Relaxed crystal structures

CrTe2 (P-3m1), relaxed in r2SCAN:
{"group": "P-3m1", "cell": {"a": 3.862, "c": 6.23}, "sites": [["Cr", "1a", 0, 0, 0], ["Te", "2d", "1/3", "2/3", 0.2467]]}

Cr3Te5 (Pm-3m), relaxed in SCAN:
{"group": "Pm-3m", "cell": {"a": 5.897}, "sites": [["Cr", "3c", 0, 0.5, 0.5], ["Te", "1a", 0, 0, 0], ["Te", "3d", 0.5, 0, 0], ["Te", "1b", 0.5, 0.5, 0.5]]}

Cr5PoTe4 (I4/m), relaxed in r2SCAN:
{"group": "I4/m", "cell": {"a": 9.123, "c": 5.78}, "sites": [["Cr", "2b", 0, 0, 0.5], ["Cr", "8h", 0.3069, 0.1014, 0], ["Te", "8h", 0.2002, 0.3967, 0], ["Po", "2a", 0, 0, 0]]}

LiCuCr4Te8 (F-43m), relaxed in r2SCAN:
{"group": "F-43m", "cell": {"a": 11.306}, "sites": [["Li", "4a", 0, 0, 0], ["Cu", "4c", 0.25, 0.25, 0.25], ["Cr", "16e", 0.6257, 0.6257, 0.6257], ["Te", "16e", 0.3816, 0.3816, 0.3816], ["Te", "16e", 0.8654, 0.8654, 0.8654]]}

Cr3Te4 (Pm-3m), relaxed in r2SCAN:
{"group": "Pm-3m", "cell": {"a": 5.616}, "sites": [["Cr", "3c", 0, 0.5, 0.5], ["Te", "3d", 0.5, 0, 0], ["Te", "1b", 0.5, 0.5, 0.5]]}
